Relaxed structures from a DFT study of SiCl2I adsorbed on Si-terminated CoSi2(111)

They can include metastable forms and reference structures, such as a clean host or a free molecule. Learned potentials proposed many of the starting structures, and made any amorphous part.

A slab (Cl2Co36ISi73), relaxed in rev-vdW-DF2 with the first 54 atoms held:
112
Lattice="11.3475 0 0 -5.6737 9.8272 0 0 0 27.5" pbc="T T F"
Si 0 2.184 6
Si 3.783 2.184 6
Si 7.565 2.184 6
Si -1.891 5.46 6
Si 1.891 5.46 6
Si 5.674 5.46 6
Si -3.782 8.735 6
Si 0 8.735 6
Si 3.783 8.735 6
Co 1.891 1.092 6.772
Co 5.674 1.092 6.772
Co 9.456 1.092 6.772
Co 0 4.368 6.772
Co 3.783 4.368 6.772
Co 7.565 4.368 6.772
Co -1.891 7.643 6.772
Co 1.891 7.643 6.772
Co 5.674 7.643 6.772
Si 0 0 7.544
Si 3.783 0 7.544
Si 7.565 0 7.544
Si -1.891 3.276 7.544
Si 1.891 3.276 7.544
Si 5.674 3.276 7.544
Si -3.783 6.552 7.544
Si 0 6.552 7.544
Si 3.783 6.552 7.544
Si 1.891 1.092 9.088
Si 5.674 1.092 9.088
Si 9.456 1.092 9.088
Si 0 4.368 9.088
Si 3.783 4.368 9.088
Si 7.565 4.368 9.088
Si -1.891 7.643 9.088
Si 1.891 7.643 9.088
Si 5.674 7.643 9.088
Co 0 0 9.861
Co 3.783 0 9.861
Co 7.565 0 9.861
Co -1.891 3.276 9.861
Co 1.891 3.276 9.861
Co 5.674 3.276 9.861
Co -3.783 6.552 9.861
Co 0 6.552 9.861
Co 3.783 6.552 9.861
Si 0 2.184 10.633
Si 3.783 2.184 10.633
Si 7.565 2.184 10.633
Si -1.891 5.46 10.633
Si 1.891 5.46 10.633
Si 5.674 5.46 10.633
Si -3.782 8.735 10.633
Si 0 8.735 10.633
Si 3.783 8.735 10.633
Si -1.861 3.276 12.197
Si 1.921 3.258 12.187
Si 5.707 3.256 12.187
Si -3.75 6.537 12.19
Si 0.029 6.535 12.19
Si 3.813 6.535 12.187
Si -5.632 9.803 12.196
Si -1.863 9.806 12.19
Si 1.906 9.801 12.197
Co 0.027 2.168 12.93
Co 3.813 2.169 12.925
Co 7.596 2.166 12.931
Co 1.92 5.443 12.927
Co 5.702 5.44 12.925
Co 3.808 8.72 12.93
Co -1.864 5.469 12.961
Co -3.738 8.709 12.964
Co 0.005 8.707 12.961
Si 1.917 1.08 13.698
Si 5.695 1.077 13.705
Si 9.48 1.078 13.709
Si 0.023 4.358 13.704
Si 3.805 4.354 13.696
Si 7.588 4.356 13.705
Si 1.91 7.628 13.705
Si 5.696 7.627 13.696
Si -1.87 7.631 13.801
Si 0.023 2.175 15.244
Si 3.807 2.193 15.229
Si 7.588 2.171 15.245
Si 1.929 5.438 15.232
Si 5.677 5.433 15.229
Si 3.801 8.72 15.244
Si -1.871 5.468 15.284
Si -3.746 8.714 15.285
Si 0.002 8.714 15.284
Co 1.916 1.085 15.99
Co 5.692 1.081 16.002
Co 9.48 1.078 16.017
Co 0.019 4.36 16.001
Co 3.802 4.356 16.004
Co 7.583 4.358 16.004
Co 1.906 7.63 16.003
Co 5.691 7.626 15.988
Co -1.877 7.635 16.284
Si 3.798 0.067 16.683
Si -1.876 3.262 16.682
Si 1.907 3.27 16.696
Si 5.688 3.267 16.701
Si 0.074 6.508 16.688
Si 3.795 6.54 16.695
Si 7.514 6.504 16.683
Si -5.657 9.818 16.679
Si 1.911 9.821 16.682
Si -1.879 7.633 18.568
Cl -1.846 5.752 19.508
Cl -0.269 8.605 19.51
I -3.848 8.721 19.734

A slab (Cl2Co36ISi73), relaxed in rev-vdW-DF2 with the first 54 atoms held:
112
Lattice="11.3475 0 0 -5.6737 9.8272 0 0 0 27.5" pbc="T T F"
Si 0 2.184 6
Si 3.783 2.184 6
Si 7.565 2.184 6
Si -1.891 5.46 6
Si 1.891 5.46 6
Si 5.674 5.46 6
Si -3.782 8.735 6
Si 0 8.735 6
Si 3.783 8.735 6
Co 1.891 1.092 6.772
Co 5.674 1.092 6.772
Co 9.456 1.092 6.772
Co 0 4.368 6.772
Co 3.783 4.368 6.772
Co 7.565 4.368 6.772
Co -1.891 7.643 6.772
Co 1.891 7.643 6.772
Co 5.674 7.643 6.772
Si 0 0 7.544
Si 3.783 0 7.544
Si 7.565 0 7.544
Si -1.891 3.276 7.544
Si 1.891 3.276 7.544
Si 5.674 3.276 7.544
Si -3.783 6.552 7.544
Si 0 6.552 7.544
Si 3.783 6.552 7.544
Si 1.891 1.092 9.088
Si 5.674 1.092 9.088
Si 9.456 1.092 9.088
Si 0 4.368 9.088
Si 3.783 4.368 9.088
Si 7.565 4.368 9.088
Si -1.891 7.643 9.088
Si 1.891 7.643 9.088
Si 5.674 7.643 9.088
Co 0 0 9.861
Co 3.783 0 9.861
Co 7.565 0 9.861
Co -1.891 3.276 9.861
Co 1.891 3.276 9.861
Co 5.674 3.276 9.861
Co -3.783 6.552 9.861
Co 0 6.552 9.861
Co 3.783 6.552 9.861
Si 0 2.184 10.633
Si 3.783 2.184 10.633
Si 7.565 2.184 10.633
Si -1.891 5.46 10.633
Si 1.891 5.46 10.633
Si 5.674 5.46 10.633
Si -3.782 8.735 10.633
Si 0 8.735 10.633
Si 3.783 8.735 10.633
Si 7.594 0 12.197
Si -1.863 3.259 12.19
Si 1.922 3.259 12.187
Si 5.706 3.261 12.19
Si -3.753 6.531 12.19
Si 0.015 6.525 12.197
Si 3.824 6.527 12.196
Si -5.644 9.809 12.187
Si -1.858 9.808 12.187
Co 0.028 2.167 12.927
Co 3.811 2.165 12.925
Co 1.918 5.444 12.93
Co -3.752 8.72 12.925
Co 0.03 8.717 12.931
Co 3.808 8.72 12.93
Co 7.591 2.193 12.961
Co -1.885 5.431 12.961
Co 5.719 5.434 12.963
Si 1.914 1.079 13.696
Si 5.697 1.08 13.705
Si 9.479 1.083 13.705
Si 0.02 4.352 13.704
Si 3.806 4.351 13.698
Si -1.87 7.628 13.706
Si 1.915 7.629 13.709
Si 5.699 7.632 13.696
Si 7.587 4.355 13.801
Si 0.038 2.162 15.232
Si 3.786 2.157 15.229
Si 1.91 5.444 15.244
Si -3.758 8.746 15.23
Si 0.022 8.722 15.245
Si 3.805 8.727 15.244
Si 7.584 2.193 15.284
Si -1.889 5.437 15.284
Si 5.71 5.439 15.285
Co 1.91 1.081 16.004
Co 5.692 1.081 16.002
Co 9.475 1.086 16.003
Co 3.801 4.35 15.991
Co 0.016 4.354 16.001
Co -1.874 7.632 16.004
Co 1.915 7.63 16.017
Co 5.697 7.637 15.988
Co 7.579 4.36 16.284
Si -1.817 3.233 16.688
Si 5.624 3.228 16.683
Si 1.904 3.265 16.696
Si 0.019 6.545 16.682
Si 3.798 6.541 16.679
Si -3.767 6.619 16.683
Si -5.658 9.822 16.695
Si -1.877 9.819 16.701
Si 1.906 9.813 16.682
Si 7.581 4.364 18.568
Cl 7.528 2.484 19.511
Cl -2.109 5.258 19.506
I 5.67 5.55 19.736

A slab (Cl2Co36ISi73), relaxed in rev-vdW-DF2 with the first 54 atoms held:
112
Lattice="11.3475 0 0 -5.6737 9.8272 0 0 0 27.5" pbc="T T F"
Si 0 2.184 6
Si 3.783 2.184 6
Si 7.565 2.184 6
Si -1.891 5.46 6
Si 1.891 5.46 6
Si 5.674 5.46 6
Si -3.782 8.735 6
Si 0 8.735 6
Si 3.783 8.735 6
Co 1.891 1.092 6.772
Co 5.674 1.092 6.772
Co 9.456 1.092 6.772
Co 0 4.368 6.772
Co 3.783 4.368 6.772
Co 7.565 4.368 6.772
Co -1.891 7.643 6.772
Co 1.891 7.643 6.772
Co 5.674 7.643 6.772
Si 0 0 7.544
Si 3.783 0 7.544
Si 7.565 0 7.544
Si -1.891 3.276 7.544
Si 1.891 3.276 7.544
Si 5.674 3.276 7.544
Si -3.783 6.552 7.544
Si 0 6.552 7.544
Si 3.783 6.552 7.544
Si 1.891 1.092 9.088
Si 5.674 1.092 9.088
Si 9.456 1.092 9.088
Si 0 4.368 9.088
Si 3.783 4.368 9.088
Si 7.565 4.368 9.088
Si -1.891 7.643 9.088
Si 1.891 7.643 9.088
Si 5.674 7.643 9.088
Co 0 0 9.861
Co 3.783 0 9.861
Co 7.565 0 9.861
Co -1.891 3.276 9.861
Co 1.891 3.276 9.861
Co 5.674 3.276 9.861
Co -3.783 6.552 9.861
Co 0 6.552 9.861
Co 3.783 6.552 9.861
Si 0 2.184 10.633
Si 3.783 2.184 10.633
Si 7.565 2.184 10.633
Si -1.891 5.46 10.633
Si 1.891 5.46 10.633
Si 5.674 5.46 10.633
Si -3.782 8.735 10.633
Si 0 8.735 10.633
Si 3.783 8.735 10.633
Si 7.596 0.001 12.197
Si -1.863 3.259 12.19
Si 1.921 3.26 12.187
Si 5.706 3.261 12.191
Si -3.754 6.531 12.19
Si 0.017 6.527 12.195
Si 3.827 6.527 12.197
Si -5.647 9.808 12.186
Si -1.86 9.81 12.187
Co 0.027 2.166 12.925
Co 3.81 2.167 12.927
Co 1.921 5.445 12.93
Co -3.756 8.72 12.925
Co 0.03 8.72 12.929
Co 3.808 8.718 12.932
Co 7.592 2.193 12.961
Co -1.885 5.433 12.962
Co 5.72 5.433 12.962
Si 1.914 1.079 13.696
Si 5.696 1.082 13.704
Si 9.479 1.082 13.705
Si 0.021 4.352 13.695
Si 3.807 4.352 13.705
Si -1.871 7.631 13.696
Si 1.912 7.63 13.709
Si 5.698 7.63 13.705
Si 7.587 4.356 13.8
Si 0.039 2.158 15.228
Si 3.787 2.162 15.233
Si 1.916 5.445 15.244
Si -3.764 8.746 15.229
Si 0.02 8.727 15.243
Si 3.802 8.722 15.247
Si 7.587 2.194 15.284
Si -1.887 5.439 15.285
Si 5.712 5.438 15.283
Co 1.91 1.081 16.003
Co 5.693 1.086 16.002
Co 9.476 1.082 16.003
Co 0.021 4.351 15.987
Co 3.806 4.354 16.003
Co -1.876 7.637 15.987
Co 1.905 7.63 16.018
Co 5.695 7.633 16.004
Co 7.587 4.36 16.284
Si -1.809 3.23 16.682
Si 5.631 3.233 16.687
Si 1.906 3.265 16.695
Si 0.012 6.541 16.676
Si 3.791 6.547 16.686
Si -3.766 6.619 16.681
Si -5.657 9.821 16.701
Si -1.877 9.82 16.694
Si 1.905 9.814 16.682
Si 7.577 4.362 18.568
Cl 7.583 2.48 19.509
Cl 5.949 5.3 19.513
I -1.821 5.489 19.73

A slab (Cl2Co36ISi73), relaxed in rev-vdW-DF2 with the first 54 atoms held:
112
Lattice="11.3475 0 0 -5.6737 9.8272 0 0 0 27.5" pbc="T T F"
Si 0 2.184 6
Si 3.783 2.184 6
Si 7.565 2.184 6
Si -1.891 5.46 6
Si 1.891 5.46 6
Si 5.674 5.46 6
Si -3.782 8.735 6
Si 0 8.735 6
Si 3.783 8.735 6
Co 1.891 1.092 6.772
Co 5.674 1.092 6.772
Co 9.456 1.092 6.772
Co 0 4.368 6.772
Co 3.783 4.368 6.772
Co 7.565 4.368 6.772
Co -1.891 7.643 6.772
Co 1.891 7.643 6.772
Co 5.674 7.643 6.772
Si 0 0 7.544
Si 3.783 0 7.544
Si 7.565 0 7.544
Si -1.891 3.276 7.544
Si 1.891 3.276 7.544
Si 5.674 3.276 7.544
Si -3.783 6.552 7.544
Si 0 6.552 7.544
Si 3.783 6.552 7.544
Si 1.891 1.092 9.088
Si 5.674 1.092 9.088
Si 9.456 1.092 9.088
Si 0 4.368 9.088
Si 3.783 4.368 9.088
Si 7.565 4.368 9.088
Si -1.891 7.643 9.088
Si 1.891 7.643 9.088
Si 5.674 7.643 9.088
Co 0 0 9.861
Co 3.783 0 9.861
Co 7.565 0 9.861
Co -1.891 3.276 9.861
Co 1.891 3.276 9.861
Co 5.674 3.276 9.861
Co -3.783 6.552 9.861
Co 0 6.552 9.861
Co 3.783 6.552 9.861
Si 0 2.184 10.633
Si 3.783 2.184 10.633
Si 7.565 2.184 10.633
Si -1.891 5.46 10.633
Si 1.891 5.46 10.633
Si 5.674 5.46 10.633
Si -3.782 8.735 10.633
Si 0 8.735 10.633
Si 3.783 8.735 10.633
Si -1.86 3.276 12.197
Si 1.918 3.256 12.186
Si 5.705 3.258 12.187
Si -3.75 6.537 12.191
Si 0.029 6.535 12.19
Si 3.813 6.535 12.186
Si -5.629 9.803 12.197
Si -1.863 9.807 12.19
Si 1.908 9.803 12.195
Co 0.026 2.167 12.932
Co 3.809 2.169 12.925
Co 7.596 2.169 12.929
Co 1.919 5.442 12.925
Co 5.702 5.443 12.927
Co 3.812 8.721 12.93
Co -1.864 5.469 12.961
Co -3.736 8.709 12.963
Co 0.007 8.709 12.962
Si 1.916 1.079 13.706
Si 5.694 1.08 13.695
Si 9.477 1.079 13.709
Si 0.023 4.358 13.705
Si 3.805 4.355 13.696
Si 7.588 4.358 13.705
Si 1.913 7.628 13.696
Si 5.699 7.628 13.705
Si -1.869 7.632 13.8
Si 0.02 2.171 15.247
Si 3.801 2.195 15.229
Si 7.585 2.177 15.243
Si 1.93 5.434 15.228
Si 5.679 5.438 15.233
Si 3.807 8.721 15.244
Si -1.869 5.47 15.284
Si -3.744 8.714 15.284
Si 0.004 8.715 15.285
Co 1.913 1.082 16.005
Co 5.689 1.086 15.987
Co 9.47 1.079 16.018
Co 0.02 4.358 16.002
Co 3.801 4.357 16.003
Co 7.585 4.362 16.003
Co 1.912 7.627 15.988
Co 5.697 7.63 16.003
Co -1.868 7.637 16.283
Si 3.799 0.068 16.682
Si -1.877 3.263 16.682
Si 1.907 3.27 16.702
Si 5.688 3.27 16.694
Si 0.082 6.506 16.683
Si 3.797 6.541 16.696
Si 7.522 6.509 16.688
Si -5.666 9.823 16.687
Si 1.903 9.817 16.676
Si -1.878 7.64 18.567
Cl -1.832 5.761 19.512
Cl -3.523 8.547 19.512
I 0.048 8.812 19.727

A slab (Cl2Co36ISi73), relaxed in rev-vdW-DF2 with the first 54 atoms held:
112
Lattice="11.3475 0 0 -5.6737 9.8272 0 0 0 27.5" pbc="T T F"
Si 0 2.184 6
Si 3.783 2.184 6
Si 7.565 2.184 6
Si -1.891 5.46 6
Si 1.891 5.46 6
Si 5.674 5.46 6
Si -3.782 8.735 6
Si 0 8.735 6
Si 3.783 8.735 6
Co 1.891 1.092 6.772
Co 5.674 1.092 6.772
Co 9.456 1.092 6.772
Co 0 4.368 6.772
Co 3.783 4.368 6.772
Co 7.565 4.368 6.772
Co -1.891 7.643 6.772
Co 1.891 7.643 6.772
Co 5.674 7.643 6.772
Si 0 0 7.544
Si 3.783 0 7.544
Si 7.565 0 7.544
Si -1.891 3.276 7.544
Si 1.891 3.276 7.544
Si 5.674 3.276 7.544
Si -3.783 6.552 7.544
Si 0 6.552 7.544
Si 3.783 6.552 7.544
Si 1.891 1.092 9.088
Si 5.674 1.092 9.088
Si 9.456 1.092 9.088
Si 0 4.368 9.088
Si 3.783 4.368 9.088
Si 7.565 4.368 9.088
Si -1.891 7.643 9.088
Si 1.891 7.643 9.088
Si 5.674 7.643 9.088
Co 0 0 9.861
Co 3.783 0 9.861
Co 7.565 0 9.861
Co -1.891 3.276 9.861
Co 1.891 3.276 9.861
Co 5.674 3.276 9.861
Co -3.783 6.552 9.861
Co 0 6.552 9.861
Co 3.783 6.552 9.861
Si 0 2.184 10.633
Si 3.783 2.184 10.633
Si 7.565 2.184 10.633
Si -1.891 5.46 10.633
Si 1.891 5.46 10.633
Si 5.674 5.46 10.633
Si -3.782 8.735 10.633
Si 0 8.735 10.633
Si 3.783 8.735 10.633
Si -1.861 3.257 12.194
Si 1.924 3.257 12.191
Si 5.708 3.256 12.193
Si -3.752 6.533 12.178
Si 0.031 6.533 12.194
Si 3.816 6.531 12.193
Si -5.64 9.808 12.192
Si -1.857 9.809 12.192
Si 1.925 9.809 12.188
Co 0.029 2.168 12.943
Co 3.812 2.168 12.944
Co 7.594 2.159 12.932
Co -1.863 5.442 12.948
Co 1.921 5.441 12.944
Co 5.703 5.439 12.949
Co -3.751 8.72 12.95
Co 0.037 8.723 12.93
Co 3.806 8.721 12.928
Si 1.915 1.08 13.704
Si 5.698 1.077 13.715
Si 9.481 1.076 13.713
Si 7.589 4.348 13.693
Si 0.025 4.353 13.708
Si 3.805 4.354 13.711
Si -1.861 7.632 13.687
Si 1.916 7.63 13.711
Si 5.693 7.631 13.686
Si 7.59 2.156 15.245
Si 0.037 8.727 15.241
Si 3.796 8.727 15.241
Si 0.021 2.169 15.26
Si 3.812 2.169 15.262
Si -1.869 5.445 15.275
Si 1.917 5.449 15.262
Si 5.701 5.445 15.275
Si -3.758 8.72 15.278
Co 1.914 1.082 16.005
Co 5.701 1.075 16.025
Co 9.475 1.074 16.021
Co 7.587 4.335 15.978
Co 0.022 4.355 16.011
Co 3.806 4.355 16.016
Co -1.852 7.639 15.967
Co 1.915 7.636 16.018
Co 5.681 7.638 15.965
Si -1.878 3.26 16.677
Si 1.908 3.267 16.684
Si 5.696 3.26 16.679
Si -3.764 6.545 16.684
Si 0.018 6.55 16.673
Si 3.8 6.55 16.676
Si -5.661 9.811 16.674
Si -1.869 9.811 16.674
Si 1.909 9.816 16.714
Si -3.755 6.529 19.032
Cl -2.091 5.551 19.784
Cl 5.931 5.553 19.792
I -3.749 8.82 19.977
